Relaxed crystal structures

Ca2DyPt7P3 (I-4m2), relaxed in r2SCAN:
{"group": "I-4m2", "cell": {"a": 4.081, "c": 27.301}, "sites": [["Ca", "4e", 0, 0, 0.1687], ["Dy", "2a", 0, 0, 0], ["Pt", "2b", 0, 0, 0.5], ["Pt", "4e", 0, 0, 0.2913], ["Pt", "4f", 0, 0.5, 0.0767], ["Pt", "4f", 0, 0.5, 0.578], ["P", "2c", 0, 0.5, 0.25], ["P", "4e", 0, 0, 0.375]]}

Ca3Pt4Ga4 (I-43m), relaxed in r2SCAN:
{"group": "I-43m", "cell": {"a": 7.699}, "sites": [["Ca", "6b", 0, 0.5, 0.5], ["Pt", "8c", 0.1364, 0.1364, 0.1364], ["Ga", "8c", 0.314, 0.314, 0.314]]}

Ca5PtCd2 (Fmmm), relaxed in r2SCAN:
{"group": "Fmmm", "cell": {"a": 11.519, "b": 11.603, "c": 14.331}, "sites": [["Ca", "8e", 0.25, 0.25, 0], ["Ca", "16n", 0.3166, 0, 0.1378], ["Ca", "16m", 0, 0.1545, 0.1385], ["Pt", "8g", 0.1263, 0, 0], ["Cd", "8h", 0, 0.3736, 0], ["Cd", "8f", 0.25, 0.25, 0.25]]}

Sr4CaPtCd2 (Fmmm), relaxed in r2SCAN:
{"group": "Fmmm", "cell": {"a": 12.04, "b": 12.119, "c": 15.349}, "sites": [["Ca", "8e", 0.25, 0.25, 0], ["Sr", "16n", 0.3159, 0, 0.1349], ["Sr", "16m", 0, 0.1576, 0.1363], ["Pt", "8g", 0.1233, 0, 0], ["Cd", "8h", 0, 0.3729, 0], ["Cd", "8f", 0.25, 0.25, 0.25]]}

Sr4CaPtPb2 (Fmmm), relaxed in r2SCAN:
{"group": "Fmmm", "cell": {"a": 11.861, "b": 11.843, "c": 15.859}, "sites": [["Ca", "8e", 0.25, 0.25, 0], ["Sr", "16n", 0.3159, 0, 0.1349], ["Sr", "16m", 0, 0.1657, 0.1401], ["Pt", "8g", 0.1155, 0, 0], ["Pb", "8h", 0, 0.3689, 0], ["Pb", "8f", 0.25, 0.25, 0.25]]}

Ba4CaPtCd2 (Fmmm), relaxed in r2SCAN:
{"group": "Fmmm", "cell": {"a": 12.708, "b": 12.389, "c": 16.307}, "sites": [["Ca", "8e", 0.25, 0.25, 0], ["Ba", "16n", 0.317, 0, 0.1339], ["Ba", "16m", 0, 0.1568, 0.129], ["Pt", "8g", 0.141, 0, 0], ["Cd", "8h", 0, 0.3749, 0], ["Cd", "8f", 0.25, 0.25, 0.25]]}

Sr3Ca2PtCd2 (Fmmm), relaxed in r2SCAN:
{"group": "Fmmm", "cell": {"a": 11.91, "b": 12.014, "c": 15.061}, "sites": [["Sr", "8e", 0.25, 0.25, 0], ["Sr", "16n", 0.3191, 0, 0.1398], ["Ca", "16m", 0, 0.1524, 0.1338], ["Pt", "8g", 0.1198, 0, 0], ["Cd", "8h", 0, 0.3726, 0], ["Cd", "8f", 0.25, 0.25, 0.25]]}

Sr4CaMg2Pt (Fmmm), no spin, relaxed in r2SCAN:
{"group": "Fmmm", "cell": {"a": 12.354, "b": 12.64, "c": 15.454}, "sites": [["Ca", "8e", 0.25, 0.25, 0], ["Sr", "16n", 0.3093, 0, 0.1327], ["Sr", "16m", 0, 0.1506, 0.1338], ["Pt", "8g", 0.1219, 0, 0], ["Mg", "8h", 0, 0.3744, 0], ["Mg", "8f", 0.25, 0.25, 0.25]]}

Sr4CaPtHg2 (Fmmm), relaxed in r2SCAN:
{"group": "Fmmm", "cell": {"a": 11.8, "b": 11.934, "c": 15.359}, "sites": [["Ca", "8e", 0.25, 0.25, 0], ["Sr", "16n", 0.3197, 0, 0.1348], ["Sr", "16m", 0, 0.1601, 0.1377], ["Pt", "8g", 0.1236, 0, 0], ["Hg", "8h", 0, 0.3668, 0], ["Hg", "8f", 0.25, 0.25, 0.25]]}

Sr4CaPtTl2 (Fmmm), relaxed in r2SCAN:
{"group": "Fmmm", "cell": {"a": 12.039, "b": 11.955, "c": 15.593}, "sites": [["Ca", "8e", 0.25, 0.25, 0], ["Sr", "16n", 0.3127, 0, 0.1346], ["Sr", "16m", 0, 0.1632, 0.1363], ["Pt", "8g", 0.1176, 0, 0], ["Tl", "8h", 0, 0.3733, 0], ["Tl", "8f", 0.25, 0.25, 0.25]]}

Sr4CaPtIn2 (Fmmm), relaxed in r2SCAN:
{"group": "Fmmm", "cell": {"a": 12.112, "b": 11.95, "c": 15.628}, "sites": [["Ca", "8e", 0.25, 0.25, 0], ["Sr", "16n", 0.3088, 0, 0.1352], ["Sr", "16m", 0, 0.1654, 0.1355], ["Pt", "8g", 0.1161, 0, 0], ["In", "8h", 0, 0.3802, 0], ["In", "8f", 0.25, 0.25, 0.25]]}

Ba4CaPtIn2 (Fmmm), no spin, relaxed in r2SCAN:
{"group": "Fmmm", "cell": {"a": 12.588, "b": 12.436, "c": 16.395}, "sites": [["Ca", "8e", 0.25, 0.25, 0], ["Ba", "16n", 0.3033, 0, 0.1334], ["Ba", "16m", 0, 0.168, 0.1329], ["Pt", "8g", 0.115, 0, 0], ["In", "8h", 0, 0.3835, 0], ["In", "8f", 0.25, 0.25, 0.25]]}

Ba4CaPtIn2 (Fmmm), relaxed in r2SCAN:
{"group": "Fmmm", "cell": {"a": 12.468, "b": 12.402, "c": 16.617}, "sites": [["Ca", "8e", 0.25, 0.25, 0], ["Ba", "16n", 0.3096, 0, 0.1328], ["Ba", "16m", 0, 0.1655, 0.1325], ["Pt", "8g", 0.1176, 0, 0], ["In", "8h", 0, 0.3794, 0], ["In", "8f", 0.25, 0.25, 0.25]]}
